Relaxed point defects in Ge4SeS3 (P-1)

Each is one defect in a periodic cell, named by the atoms that it adds and removes. Nearby atoms may have rearranged, and its site needn't be the most stable one. Unless it was free, the lattice is the bulk crystal's, which may come from another functional.

P in place of one S atom (Ge32PS23Se8, charge +1), relaxed in HSE06:
64
Lattice="-11.5448 -0.063 -0.0002 -3.5137 2.8246 -10.6598 -3.4232 -11.3331 -0.0014" pbc="T T T"
Ge -7.211 -7.337 -10.133
Ge -12.572 -7.42 -9.415
Ge -13.824 -1.838 -9.436
Ge -8.026 -1.768 -9.377
Ge -11.43 1.057 -9.397
Ge -5.748 1.065 -9.435
Ge -15.931 -4.826 -9.253
Ge -10.216 -4.601 -9.282
S -13.85 0.624 -9.202
S -14.943 -7.86 -9.065
S -9.345 -7.878 -9.123
S -8.097 0.629 -9.057
S -12.591 -4.993 -9.043
S -4.625 -2.298 -9.048
S -10.382 -2.199 -9.035
P -6.664 -5.555 -8.551
Se -6.291 -7.412 -7.187
S -5.118 0.626 -7.091
S -10.95 0.627 -7.028
Ge -2.822 1.14 -6.957
Se -12.131 -7.843 -6.926
S -15.344 -5.109 -6.932
S -9.798 -5.048 -6.918
Se -13.316 -2.118 -6.935
Se -7.527 -2.132 -6.909
Ge -15.328 -7.476 -6.698
Ge -9.617 -7.446 -6.695
Ge -13.02 -4.66 -6.669
Ge -4.999 -1.793 -6.714
Ge -10.821 -1.745 -6.679
Ge -8.591 0.969 -6.689
Ge -7.502 -4.604 -6.409
Ge -9.911 -9.544 -3.975
Ge -11.072 -3.929 -3.954
Ge -5.312 -3.825 -3.965
Ge -8.84 -1.167 -3.977
Ge -3.088 -1.071 -3.957
Ge -15.659 -9.583 -3.947
Ge -13.45 -6.812 -3.926
Ge -7.714 -6.742 -3.929
Se -5.199 -6.364 -3.77
S -7.55 -9.156 -3.674
Se -10.947 -6.451 -3.695
Se -12.12 -0.749 -3.725
Se -6.345 -0.738 -3.739
S -13.325 -9.216 -3.628
S -8.711 -3.556 -3.617
S -2.951 -3.458 -3.637
S -10.403 -9.258 -1.598
S -13.919 -6.397 -1.585
S -8.081 -6.395 -1.556
S -11.58 -3.652 -1.592
S -5.803 -3.557 -1.597
S -9.263 -0.749 -1.603
S -3.528 -0.652 -1.602
S -4.739 -9.105 -1.54
Ge -12.773 -9.688 -1.301
Ge -7.171 -9.583 -1.317
Ge -4.768 -6.642 -1.299
Ge -8.175 -3.987 -1.262
Ge -2.426 -3.927 -1.287
Ge -11.617 -1.251 -1.266
Ge -5.884 -1.142 -1.257
Ge -10.46 -6.851 -1.202

P in place of one S atom (Ge32PS23Se8, charge -1), relaxed in HSE06:
64
Lattice="-11.5448 -0.063 -0.0002 -3.5137 2.8246 -10.6598 -3.4232 -11.3331 -0.0014" pbc="T T T"
Ge -6.854 -7.398 -9.496
Ge -12.628 -7.451 -9.426
Ge -16.061 -4.616 -9.444
Ge -13.804 -1.768 -9.439
Ge -8.003 -1.779 -9.368
Ge -11.469 1.072 -9.384
Ge -5.684 1.086 -9.382
Ge -10.252 -4.64 -9.309
P -6.905 -4.988 -9.208
S -9.238 -7.857 -9.082
S -12.63 -5.044 -9.072
S -4.617 -2.128 -9.081
S -13.842 0.626 -9.06
S -8.065 0.631 -9.084
S -14.99 -7.871 -9.038
S -10.358 -2.235 -9.036
S -15.545 -5.048 -7.065
Se -6.389 -7.796 -6.985
S -9.755 -5.063 -6.997
Se -13.303 -2.212 -6.953
S -10.933 0.592 -7.035
S -5.168 0.651 -7.027
Se -12.137 -7.868 -6.947
Se -7.532 -2.165 -6.919
Ge -7.377 -4.698 -6.834
Ge -9.632 -7.466 -6.704
Ge -13.184 -4.733 -6.719
Ge -10.817 -1.789 -6.676
Ge -5.027 -1.747 -6.712
Ge -8.575 0.949 -6.722
Ge -2.807 1.025 -6.707
Ge -15.467 -7.411 -6.639
Ge -9.89 -9.507 -3.969
Ge -7.59 -6.767 -4.023
Ge -11.106 -3.854 -3.967
Ge -5.286 -3.944 -4.027
Ge -8.874 -1.095 -3.959
Ge -3.074 -1.145 -3.986
Ge -15.723 -9.516 -3.907
Ge -13.499 -6.771 -3.916
Se -10.977 -6.373 -3.774
Se -12.135 -0.737 -3.754
Se -5.148 -6.4 -3.702
S -8.746 -3.48 -3.657
S -2.923 -3.534 -3.651
Se -6.373 -0.695 -3.741
S -13.357 -9.171 -3.637
S -7.526 -9.174 -3.647
S -8.107 -6.346 -1.658
S -5.829 -3.542 -1.658
S -10.433 -9.184 -1.622
S -11.582 -3.551 -1.606
S -9.294 -0.679 -1.597
S -3.517 -0.719 -1.623
S -4.631 -9.292 -1.532
S -13.766 -6.408 -1.531
Ge -12.806 -9.606 -1.298
Ge -7.018 -9.641 -1.296
Ge -10.475 -6.766 -1.284
Ge -8.192 -3.964 -1.326
Ge -2.408 -3.946 -1.289
Ge -5.884 -1.167 -1.273
Ge -11.667 -1.132 -1.253
Ge -4.482 -6.952 -0.694

P in place of one S atom (Ge32PS23Se8, atomic moments summing to 0.7 μB), relaxed in HSE06:
64
Lattice="-11.5448 -0.063 -0.0002 -3.5137 2.8246 -10.6598 -3.4232 -11.3331 -0.0014" pbc="T T T"
Ge -6.865 -7.388 -9.485
Ge -12.638 -7.437 -9.441
Ge -16.063 -4.638 -9.41
Ge -13.78 -1.783 -9.419
Ge -8.024 -1.755 -9.424
Ge -11.461 1.066 -9.375
Ge -5.682 1.074 -9.394
Ge -10.276 -4.624 -9.337
P -6.912 -4.986 -9.239
S -9.212 -7.86 -9.08
S -12.646 -5.035 -9.055
S -4.596 -2.166 -9.077
S -8.061 0.645 -9.084
S -14.987 -7.872 -9.032
S -10.369 -2.217 -9.038
S -13.833 0.609 -9.042
Se -12.112 -7.861 -6.959
Se -6.38 -7.799 -7.008
S -15.538 -5.053 -7.047
S -9.747 -5.068 -7.019
Se -7.522 -2.176 -6.968
S -10.922 0.601 -7.026
S -5.173 0.628 -7.044
Ge -7.375 -4.702 -6.857
Se -13.289 -2.194 -6.933
Ge -9.616 -7.459 -6.708
Ge -13.174 -4.719 -6.697
Ge -10.797 -1.777 -6.671
Ge -5.029 -1.77 -6.716
Ge -8.563 0.958 -6.722
Ge -2.82 1.013 -6.696
Ge -15.456 -7.421 -6.641
Ge -9.917 -9.491 -3.969
Ge -7.623 -6.745 -4.001
Ge -5.304 -3.936 -4.03
Ge -11.114 -3.83 -3.955
Ge -8.892 -1.075 -3.953
Ge -3.087 -1.123 -3.999
Ge -15.716 -9.513 -3.936
Ge -13.498 -6.763 -3.932
S -7.554 -9.144 -3.654
Se -10.989 -6.351 -3.725
S -2.946 -3.512 -3.661
Se -12.15 -0.728 -3.729
Se -6.392 -0.679 -3.726
S -13.352 -9.163 -3.632
Se -5.179 -6.388 -3.647
S -8.757 -3.459 -3.64
S -5.845 -3.521 -1.669
S -4.65 -9.255 -1.565
S -10.441 -9.171 -1.619
S -13.791 -6.381 -1.552
S -8.121 -6.333 -1.647
S -11.61 -3.515 -1.6
S -9.297 -0.665 -1.598
S -3.528 -0.694 -1.64
Ge -12.814 -9.593 -1.294
Ge -7.036 -9.617 -1.305
Ge -8.206 -3.944 -1.317
Ge -2.437 -3.914 -1.298
Ge -5.889 -1.145 -1.262
Ge -10.483 -6.766 -1.248
Ge -11.663 -1.104 -1.237
Ge -4.496 -6.927 -0.766
